Relaxed point defects in MgLi2SnSe4 (P212121)

Each is one defect in a periodic cell, named by the atoms that it adds and removes. Nearby atoms may have rearranged, and its site needn't be the most stable one. Unless it was free, the lattice is the bulk crystal's, which may come from another functional.

Li in place of one Sn atom (Li17Mg8Se32Sn7, charge -2, atomic moments summing to 0.6 μB), loosely relaxed in r2SCAN+rVV10:
64
Lattice="0 8.6524 -6.6792 0 8.6524 6.6792 14.4555 0 0" pbc="T T T"
Se 9.575 8.585 -6.469
Li 4.89 8.786 -5.837
Sn 13.266 10.891 -3.865
Mg 9.611 8.738 -3.844
Li 6.089 6.646 -3.568
Se 1.277 6.439 -3.539
Se 8.487 10.876 -3.48
Se 4.843 8.791 -3.289
Se 11.974 4.225 -3.157
Se 1.245 10.751 -3.228
Se 8.615 6.49 -3.15
Se 12.146 8.672 -3.135
Se 12.047 12.906 -3.096
Li 6.028 10.987 -3.037
Mg 2.468 13.027 -2.864
Mg 2.395 4.283 -2.832
Li 13.359 6.337 -2.789
Li 2.503 8.506 -2.709
Li 8.302 10.894 -0.947
Li 11.993 4.196 -0.62
Sn 8.492 6.422 -0.61
Li 11.977 12.88 -0.562
Sn 8.427 15.065 -0.591
Mg 12.064 8.626 -0.52
Li 1.109 10.711 -0.55
Se 5.831 10.702 -0.461
Li 1.108 2.041 -0.43
Se 5.817 2.221 -0.188
Se 2.344 4.394 -0.209
Se 2.425 8.569 -0.16
Se 2.366 13.036 -0.204
Se 13.215 6.384 -0.101
Se 13.248 15.085 -0.086
Se 6.063 6.579 0.025
Se 9.67 4.414 0.235
Se 9.57 8.662 0.173
Se 13.16 10.79 0.236
Se 9.568 12.974 0.151
Se 6.039 15.216 0.218
Se 13.149 2.142 0.255
Mg 4.945 12.866 0.372
Sn 1.191 6.565 0.604
Li 4.853 8.787 0.632
Sn 1.236 15.206 0.595
Li 8.225 2.324 0.682
Mg 4.834 4.402 0.652
Li 9.58 13.012 2.66
Li 9.659 4.317 2.77
Li 6.128 6.582 2.77
Mg 9.496 8.728 2.785
Sn 13.225 10.861 2.786
Se 4.843 4.489 3.146
Se 1.212 6.498 3.15
Se 4.852 12.883 3.06
Se 4.819 8.714 3.168
Se 8.553 6.5 3.537
Se 12.024 8.7 3.537
Se 1.18 10.689 3.525
Se 8.505 10.904 3.608
Li 13.323 6.391 3.896
Sn 6.028 10.747 3.941
Li 2.483 8.497 4.022
Mg 12.037 8.649 6.17
Se 2.5 8.577 6.569

Mg in place of one Sn atom (Li16Mg9Se32Sn7, charge -1, atomic moments summing to 0.6 μB), relaxed in r2SCAN+rVV10:
64
Lattice="0 8.6524 -6.6792 0 8.6524 6.6792 14.4555 0 0" pbc="T T T"
Se 9.58 8.618 -6.512
Li 4.899 8.719 -6.061
Mg 9.601 8.764 -3.863
Sn 13.247 10.903 -3.881
Li 6.142 6.574 -3.719
Se 1.225 6.412 -3.569
Se 8.458 10.897 -3.469
Se 4.807 8.672 -3.4
Se 1.219 10.782 -3.218
Se 11.986 4.203 -3.1
Se 8.615 6.526 -3.14
Se 12.12 8.7 -3.144
Se 12.043 12.922 -3.112
Li 2.4 8.532 -2.926
Mg 6.036 10.857 -2.861
Mg 2.457 13.04 -2.916
Mg 2.352 4.286 -2.805
Li 13.317 6.343 -2.816
Li 12.002 4.232 -0.565
Sn 8.472 6.461 -0.605
Li 12.034 12.862 -0.587
Sn 8.471 15.062 -0.569
Mg 12.089 8.661 -0.526
Li 1.169 10.691 -0.545
Li 1.075 2.06 -0.449
Se 2.531 8.523 -0.341
Se 5.779 10.761 -0.327
Se 2.392 13.069 -0.259
Se 5.896 2.209 -0.233
Se 2.353 4.379 -0.195
Se 13.277 15.079 -0.174
Se 13.259 6.424 -0.125
Se 6.018 6.631 -0.038
Se 9.646 4.446 0.221
Se 9.609 8.638 0.204
Se 13.222 10.795 0.25
Li 8.189 10.917 0.232
Se 9.667 13.037 0.214
Se 6.078 15.2 0.24
Se 13.136 2.157 0.252
Sn 1.239 6.596 0.536
Mg 4.895 12.919 0.477
Mg 4.861 4.405 0.552
Sn 1.229 15.19 0.573
Li 8.259 2.338 0.673
Li 4.817 8.792 0.724
Li 6.135 6.556 2.749
Li 9.627 13.045 2.741
Li 9.661 4.332 2.769
Mg 9.545 8.674 2.83
Sn 13.229 10.861 2.796
Se 4.873 4.378 3.082
Se 1.28 6.539 3.081
Se 8.315 10.888 3.063
Se 4.815 12.896 3.125
Se 4.767 8.642 3.229
Se 12.051 8.69 3.541
Se 1.185 10.686 3.524
Se 8.536 6.474 3.565
Li 13.377 6.385 3.823
Sn 5.954 10.714 3.899
Li 2.438 8.529 4.08
Mg 12.067 8.647 6.171
Se 2.466 8.611 6.635

Sn in place of one Se atom (Li16Mg8Se31Sn9, charge -2), loosely relaxed in r2SCAN+rVV10:
64
Lattice="0 8.6524 -6.6792 0 8.6524 6.6792 14.4555 0 0" pbc="T T T"
Se 9.493 8.641 -6.5
Li 4.821 8.791 -6.089
Li 6.214 6.372 -3.977
Se 1.381 6.459 -4.041
Sn 13.204 10.993 -3.969
Mg 9.474 8.66 -3.889
Se 4.804 12.522 -3.638
Se 4.963 8.484 -3.542
Se 8.435 10.923 -3.519
Li 13.449 6.583 -3.356
Li 2.47 8.488 -3.159
Se 11.921 8.86 -3.244
Se 12.032 4.393 -3.052
Se 8.551 6.459 -3.064
Mg 2.448 4.461 -3.009
Se 0.816 10.351 -2.694
Sn 6.085 10.523 -2.726
Mg 2.465 12.234 -2.659
Li 12.051 13.037 -0.678
Li 1.031 2.459 -0.644
Se 13.469 6.623 -0.61
Mg 12.11 8.723 -0.638
Sn 8.446 15.074 -0.607
Li 12.096 4.531 -0.498
Sn 8.451 6.396 -0.51
Se 2.56 8.714 -0.474
Se 5.914 2.116 -0.433
Se 2.386 4.622 -0.38
Se 5.985 10.662 -0.17
Se 2.467 12.966 -0.217
Se 6.002 15.145 -0.008
Sn 1.265 15.441 -0.006
Se 13.089 2.314 0.166
Se 9.639 8.591 0.192
Se 9.68 13.068 0.17
Se 13.094 15.23 0.154
Se 2.317 0.484 0.274
Mg 4.827 4.23 0.338
Se 9.717 4.406 0.259
Li 1.195 10.724 0.282
Se 13.08 10.903 0.273
Li 8.222 2.347 0.382
Se 6.102 6.499 0.382
Mg 4.908 12.876 0.524
Sn 1.248 6.854 0.633
Li 8.352 10.926 0.667
Li 4.651 8.619 0.841
Li 9.711 13.051 2.729
Li 9.736 4.501 2.804
Mg 9.654 8.7 2.815
Sn 13.127 11.002 2.802
Li 5.954 6.225 3.093
Se 4.935 12.847 3.085
Se 3.934 7.721 3.218
Se 1.177 10.835 3.26
Se 8.585 10.903 3.268
Sn 1.814 6.244 3.422
Se 12.183 4.51 3.451
Se 8.462 6.55 3.539
Se 12.156 8.725 3.585
Sn 5.976 10.364 3.604
Li 13.471 6.539 4.28
Li 2.302 8.962 4.51
Mg 11.992 8.763 6.208

Sn in place of one Se atom (Li16Mg8Se31Sn9, charge -3, atomic moments summing to 0.6 μB), loosely relaxed in r2SCAN+rVV10:
64
Lattice="0 8.6524 -6.6792 0 8.6524 6.6792 14.4555 0 0" pbc="T T T"
Se 9.462 8.638 -6.505
Li 4.75 8.836 -6.074
Li 6.213 6.356 -3.984
Se 1.423 6.463 -3.989
Sn 13.193 11.031 -3.968
Mg 9.485 8.663 -3.896
Se 4.776 12.53 -3.633
Se 4.995 8.479 -3.542
Se 8.458 10.93 -3.498
Li 13.462 6.567 -3.429
Li 2.465 8.588 -3.292
Se 11.93 8.869 -3.257
Mg 2.469 4.389 -3.13
Se 12.051 4.38 -3.087
Se 8.557 6.462 -3.07
Se 0.808 10.424 -2.708
Sn 6.085 10.535 -2.741
Mg 2.424 12.363 -2.601
Mg 12.14 8.714 -0.656
Li 1.002 2.496 -0.628
Se 13.479 6.607 -0.632
Se 2.563 8.675 -0.56
Li 12.066 13.073 -0.63
Sn 8.4 15.075 -0.608
Li 12.078 4.55 -0.535
Se 2.422 4.594 -0.505
Sn 8.43 6.399 -0.517
Se 5.975 2.095 -0.404
Se 6.055 10.602 -0.18
Se 2.513 12.778 -0.115
Se 5.963 15.111 0.01
Sn 1.345 15.467 0.047
Se 9.655 13.073 0.149
Se 13.033 2.338 0.163
Se 9.657 8.572 0.187
Se 13.077 15.253 0.183
Mg 4.805 4.175 0.341
Se 9.714 4.424 0.256
Se 6.067 6.476 0.337
Se 13.103 10.888 0.268
Se 2.284 0.653 0.414
Li 8.25 2.351 0.447
Li 1.256 10.631 0.367
Mg 4.933 12.783 0.53
Sn 1.309 6.787 0.559
Li 8.388 10.914 0.665
Li 4.615 8.62 0.814
Li 9.726 13.058 2.707
Li 9.713 4.518 2.803
Mg 9.651 8.684 2.811
Sn 13.13 10.969 2.796
Li 5.873 6.258 3.058
Se 4.99 12.802 3.096
Se 3.901 7.81 3.22
Se 1.171 10.759 3.268
Se 8.623 10.905 3.255
Sn 1.722 6.35 3.368
Se 12.147 4.531 3.48
Se 8.401 6.561 3.532
Se 12.127 8.714 3.603
Sn 6.017 10.327 3.632
Li 13.469 6.576 4.319
Li 2.328 8.97 4.662
Mg 11.979 8.749 6.234

Sn in place of one Li atom (Li15Mg8Se32Sn9, charge +3), loosely relaxed in r2SCAN+rVV10:
64
Lattice="0 8.6524 -6.6792 0 8.6524 6.6792 14.4555 0 0" pbc="T T T"
Se 9.663 8.612 -6.486
Sn 13.062 10.741 -3.99
Mg 9.463 8.627 -3.872
Se 8.187 10.836 -3.819
Se 4.733 8.786 -3.713
Se 1.259 6.57 -3.619
Se 12.143 12.874 -3.201
Se 8.538 6.426 -3.062
Se 11.951 8.662 -3.083
Se 11.864 4.198 -3.005
Li 13.193 6.361 -3.024
Li 6.023 6.533 -2.891
Se 0.991 10.766 -2.855
Mg 2.395 4.353 -2.763
Mg 2.397 12.996 -2.821
Sn 2.423 8.665 -2.705
Sn 5.98 10.849 -2.709
Li 12.094 12.786 -0.669
Li 1.125 2.083 -0.618
Sn 8.473 15.114 -0.572
Li 11.963 4.171 -0.456
Sn 8.614 6.37 -0.527
Mg 12.081 8.672 -0.424
Se 5.813 2.012 -0.311
Se 13.314 6.402 -0.31
Se 2.423 4.347 -0.173
Se 5.818 10.888 -0.197
Se 2.448 13.123 -0.199
Li 8.362 2.279 -0.082
Se 6.069 6.493 -0.089
Se 2.529 8.535 -0.136
Se 9.666 12.993 -0.015
Se 13.264 15.028 -0.03
Se 13.236 2.073 0.186
Se 9.57 8.653 0.221
Se 13.279 10.789 0.275
Sn 1.258 15.318 0.352
Mg 4.968 4.251 0.488
Se 9.679 4.415 0.515
Mg 4.964 13.197 0.502
Se 6.212 15.385 0.498
Sn 1.167 6.433 0.585
Li 5.014 8.657 0.6
Li 8.257 10.965 0.586
Li 1.327 10.846 0.686
Li 9.654 13.108 2.511
Li 6.171 6.602 2.634
Mg 9.56 8.673 2.845
Sn 13.081 10.898 2.798
Se 4.829 4.32 3.115
Se 1.351 6.534 3.105
Se 4.764 8.711 3.113
Se 4.81 12.965 3.106
Li 9.596 4.293 3.233
Se 1.151 10.85 3.338
Se 8.435 10.95 3.318
Se 12.089 8.631 3.497
Se 8.468 6.517 3.573
Li 13.414 6.367 3.865
Sn 5.98 10.802 3.852
Li 2.373 8.704 3.955
Li 4.93 8.278 5.716
Mg 12.089 8.595 6.101
Se 2.549 8.704 6.555

Sn in place of one Li atom (Li15Mg8Se32Sn9, charge +1), loosely relaxed in r2SCAN+rVV10:
64
Lattice="0 8.6524 -6.6792 0 8.6524 6.6792 14.4555 0 0" pbc="T T T"
Se 9.635 8.647 -6.434
Li 4.779 8.775 -5.871
Li 6.225 6.592 -3.941
Sn 13.184 10.85 -3.892
Mg 9.592 8.678 -3.795
Se 1.298 6.504 -3.627
Se 8.396 10.913 -3.558
Se 4.839 8.539 -3.349
Se 12.015 4.26 -3.071
Se 12.068 8.657 -3.116
Se 1.11 10.646 -3.126
Se 12.015 12.898 -3.136
Se 8.5 6.52 -3.029
Mg 2.328 4.317 -2.921
Li 13.397 6.355 -2.784
Sn 6.03 10.641 -2.789
Mg 2.251 12.859 -2.798
Li 2.414 8.527 -2.711
Li 12.091 4.198 -0.564
Li 12.067 12.902 -0.625
Li 1.139 1.982 -0.531
Sn 8.516 6.414 -0.485
Mg 12.118 8.629 -0.497
Sn 8.554 15.108 -0.478
Li 1.033 10.676 -0.442
Se 5.893 2.122 -0.316
Se 2.358 4.361 -0.3
Se 5.956 10.874 -0.275
Se 2.417 8.577 -0.183
Se 2.385 13.001 -0.19
Se 13.336 15.06 -0.245
Se 13.264 6.395 -0.074
Se 6.054 15.26 0.015
Li 4.888 8.644 0.116
Se 13.206 2.12 0.249
Se 9.723 4.391 0.233
Se 9.611 8.635 0.21
Se 9.725 13.08 0.247
Se 13.099 10.823 0.253
Li 8.282 2.311 0.445
Mg 4.833 4.306 0.373
Sn 1.245 6.527 0.535
Se 6.154 6.511 0.508
Li 8.325 10.974 0.502
Mg 4.855 13.005 0.532
Sn 1.267 15.229 0.516
Li 9.662 4.438 2.744
Se 4.603 9.202 2.696
Mg 9.622 8.753 2.819
Sn 13.194 10.904 2.786
Li 9.693 13.149 2.781
Se 4.645 3.912 2.953
Se 1.41 6.439 3.074
Se 8.439 10.973 3.203
Se 4.875 13.106 3.158
Se 1.159 10.73 3.444
Sn 5.733 6.694 3.471
Se 12.083 8.699 3.547
Se 8.55 6.573 3.623
Li 13.433 6.367 3.744
Sn 6.012 10.898 3.836
Li 2.413 8.582 3.854
Mg 12.128 8.628 6.167
Se 2.578 8.519 6.364

Sn in place of one Li atom (Li15Mg8Se32Sn9, charge +2, atomic moments summing to 0.7 μB), loosely relaxed in r2SCAN+rVV10:
64
Lattice="0 8.6524 -6.6792 0 8.6524 6.6792 14.4555 0 0" pbc="T T T"
Se 2.451 8.575 -6.561
Se 9.616 8.628 -6.511
Sn 13.061 10.843 -3.991
Mg 9.496 8.647 -3.896
Se 5.091 8.775 -3.768
Se 1.132 6.282 -3.627
Se 8.436 10.94 -3.495
Sn 2.452 8.678 -3.304
Se 12.005 12.927 -3.218
Se 8.389 6.53 -3.076
Se 11.987 8.684 -3.125
Se 11.923 4.209 -3.024
Mg 2.377 12.998 -2.874
Mg 2.409 4.219 -2.78
Li 13.2 6.371 -2.817
Se 0.906 10.867 -2.84
Sn 6.077 10.848 -2.696
Li 5.897 6.6 -2.58
Li 12.035 12.747 -0.708
Li 1.114 2.026 -0.586
Sn 8.579 6.445 -0.55
Sn 8.5 15.07 -0.592
Li 12.039 4.194 -0.501
Se 2.559 8.493 -0.474
Mg 12.116 8.707 -0.484
Se 5.8 2.051 -0.251
Se 13.247 14.982 -0.266
Se 2.395 4.317 -0.178
Se 5.874 10.852 -0.18
Se 2.474 13.027 -0.238
Se 13.278 6.431 -0.139
Se 6.072 6.546 0.061
Se 13.217 2.081 0.179
Se 9.659 4.379 0.234
Se 9.618 8.664 0.23
Se 9.724 13.06 0.184
Se 13.318 10.809 0.261
Se 6.194 15.314 0.347
Li 8.233 2.254 0.447
Mg 4.92 4.291 0.513
Sn 1.25 6.533 0.47
Li 8.3 10.994 0.539
Mg 4.974 13.13 0.517
Sn 1.163 15.098 0.45
Li 4.849 8.708 0.649
Li 1.397 10.663 0.556
Li 9.633 4.487 2.737
Li 9.609 13.176 2.693
Li 6.118 6.64 2.787
Sn 13.119 10.894 2.781
Mg 9.568 8.704 2.859
Se 1.41 6.554 3.02
Se 4.857 4.296 3.131
Se 4.84 12.998 3.142
Se 4.72 8.767 3.216
Se 8.415 10.959 3.229
Se 1.177 10.708 3.341
Se 8.483 6.536 3.547
Se 12.078 8.664 3.51
Li 13.422 6.369 3.677
Sn 6.011 10.836 3.908
Li 2.347 8.611 4.093
Li 4.866 8.359 5.836
Mg 12.073 8.594 6.123

Li in place of one Mg atom (Li33Mg15Se64Sn16, charge -1), relaxed in r2SCAN+rVV10:
128
Lattice="0 -8.6524 -13.3584 0 8.6524 -13.3584 14.4555 -8.6524 0" pbc="T T T"
Li 9.672 -4.226 -23.974
Sn 13.276 -6.435 -23.918
Li 6.153 -2.021 -23.881
Se 4.862 -4.366 -23.597
Se 1.317 -2.184 -23.636
Se 8.424 -6.401 -23.505
Se 12.072 -8.626 -23.173
Li 2.401 -0.065 -22.83
Mg 12.081 -8.68 -20.566
Li 12.03 -4.431 -20.648
Sn 8.458 -2.235 -20.594
Li 1.07 2.07 -20.632
Se 5.917 -6.472 -20.291
Se 2.365 -4.286 -20.26
Se 2.434 -0.077 -20.293
Se 13.257 -10.91 -20.169
Se 6.034 -2.072 -19.914
Se 9.594 -8.702 -19.819
Se 13.137 -6.516 -19.798
Se 9.67 -4.247 -19.811
Li 8.302 -6.366 -19.528
Mg 4.856 -4.305 -19.55
Sn 1.229 -2.086 -19.501
Li 4.79 0.118 -19.465
Sn 13.234 -6.426 -17.259
Li 9.663 -4.224 -17.292
Mg 9.603 -8.633 -17.201
Li 6.161 -2.04 -17.216
Mg 9.601 0.016 -17.208
Se 1.323 -2.175 -16.964
Se 4.793 -8.568 -16.931
Se 4.862 -4.37 -16.935
Se 4.793 0.078 -16.938
Se 8.426 -6.404 -16.825
Se 1.198 -6.57 -16.571
Se 12.019 -13.064 -16.47
Se 12.089 -8.613 -16.484
Se 12.017 -4.416 -16.476
Se 8.546 -2.149 -16.45
Se 1.191 2.069 -16.545
Se 8.547 -10.801 -16.449
Li 13.398 -10.945 -16.187
Mg 2.375 -4.334 -16.186
Li 13.384 -2.292 -16.194
Sn 6 2.095 -16.156
Mg 2.365 4.315 -16.233
Sn 6 -6.554 -16.145
Li 2.441 -0.11 -16.103
Li 12.018 -4.433 -13.957
Li 12.035 -13.077 -13.94
Sn 8.454 -10.885 -13.908
Mg 12.097 -8.691 -13.858
Li 1.068 -6.593 -13.851
Sn 8.443 -2.235 -13.905
Mg 12.084 -0.019 -13.856
Li 1.073 2.029 -13.855
Se 2.438 -8.73 -13.594
Se 5.909 -6.468 -13.607
Se 2.368 -4.264 -13.597
Se 2.438 -0.085 -13.598
Se 5.913 2.179 -13.613
Se 2.369 4.373 -13.595
Se 13.278 -10.901 -13.509
Se 13.256 -2.255 -13.492
Se 6.03 -10.723 -13.229
Se 9.596 -8.695 -13.151
Se 6.019 -2.079 -13.247
Se 13.123 -15.167 -13.112
Se 9.665 -12.901 -13.139
Se 13.131 -6.507 -13.113
Se 9.667 -4.247 -13.134
Se 9.588 -0.045 -13.148
Mg 4.853 4.349 -12.862
Li 8.292 -6.363 -12.831
Mg 4.824 -4.317 -12.78
Li 4.784 0.102 -12.771
Li 8.298 2.287 -12.847
Sn 1.227 6.559 -12.82
Li 4.786 -8.538 -12.749
Sn 1.236 -2.086 -12.737
Sn 13.227 -6.432 -10.571
Li 9.653 -4.237 -10.61
Mg 9.602 -8.631 -10.521
Li 6.143 -2.068 -10.527
Mg 9.604 0.021 -10.523
Se 4.796 -8.566 -10.234
Se 4.841 -4.353 -10.198
Se 1.369 -2.218 -10.244
Se 4.786 0.078 -10.248
Se 8.435 -6.419 -10.14
Se 1.212 -6.555 -9.918
Se 1.197 2.073 -9.891
Se 12.012 -13.083 -9.806
Se 8.545 -10.806 -9.778
Se 12.095 -8.626 -9.812
Se 12.014 -4.417 -9.797
Se 8.544 -2.148 -9.777
Li 13.444 -10.986 -9.516
Sn 5.984 -6.511 -9.494
Li 2.366 -4.358 -9.488
Li 13.379 -2.29 -9.516
Sn 6 2.089 -9.476
Mg 2.368 4.303 -9.524
Li 2.415 -0.134 -9.426
Li 12.018 -4.434 -7.279
Mg 12.103 -8.697 -7.188
Sn 8.45 -2.237 -7.236
Li 1.063 2.028 -7.191
Se 5.926 -6.47 -6.938
Se 2.36 -4.298 -6.873
Se 2.428 -0.081 -6.894
Se 13.266 -10.911 -6.798
Se 9.604 -8.7 -6.47
Se 6.034 -2.073 -6.545
Se 13.125 -6.509 -6.433
Se 9.671 -4.244 -6.449
Li 8.299 -6.365 -6.177
Mg 4.825 -4.314 -6.204
Sn 1.251 -2.133 -6.135
Li 4.784 0.107 -6.097
Sn 13.231 -6.425 -3.891
Li 9.665 -4.226 -3.93
Li 6.161 -2.038 -3.858
Se 4.873 -4.365 -3.552
Se 1.309 -2.16 -3.578
Se 8.429 -6.408 -3.469
Se 12.084 -8.613 -3.124
Li 2.436 -0.099 -2.753
